Relaxed structures: Fm-3m Ir(111) on P63/mmc C(0001)

7 cells of Ir(111) on 9 of C(0001), with [3-1-2] along [11-20]; the film is strained by +2.8% and +2.8% in the plane and −1.2% along its normal. The learned potential PET-MAD placed the film on the substrate, for up to three pairs of terminations. DFT then relaxed up to 6 Å on each side of the interface, with the rest of the substrate held and the rest of the film rigid, and the same atoms of each slab alone.

The strained slab of Fm-3m Ir(111) alone (Ir42), relaxed in r2SCAN+rVV10:
42
Lattice="7.368 0 0 -3.684 6.3809 0 0 0 24" pbc="T T F"
Ir 5.25 0.751 6.611
Ir 0.513 1.663 6.611
Ir 3.145 2.574 6.611
Ir -1.592 3.486 6.611
Ir 1.04 4.397 6.611
Ir 3.671 5.309 6.611
Ir -1.065 6.22 6.611
Ir 1.036 0.145 8.737
Ir 3.667 1.057 8.737
Ir -1.069 1.968 8.737
Ir 1.562 2.88 8.737
Ir 4.194 3.792 8.737
Ir -0.543 4.703 8.737
Ir 2.088 5.615 8.737
Ir 6.828 0.452 10.909
Ir 2.091 1.364 10.909
Ir 4.722 2.276 10.909
Ir -0.014 3.187 10.909
Ir 2.617 4.099 10.909
Ir -2.119 5.01 10.909
Ir 0.512 5.922 10.909
Ir 5.246 0.752 13.107
Ir 0.51 1.663 13.107
Ir 3.141 2.575 13.107
Ir -1.596 3.487 13.107
Ir 1.036 4.398 13.107
Ir 3.667 5.31 13.107
Ir -1.069 6.221 13.107
Ir 1.037 0.145 15.285
Ir 3.669 1.057 15.285
Ir -1.068 1.968 15.285
Ir 1.564 2.88 15.285
Ir 4.195 3.792 15.285
Ir -0.542 4.703 15.285
Ir 2.09 5.615 15.285
Ir 6.826 0.448 17.406
Ir 2.09 1.359 17.406
Ir 4.721 2.271 17.406
Ir -0.015 3.183 17.406
Ir 2.616 4.094 17.406
Ir -2.12 5.006 17.406
Ir 0.511 5.917 17.406
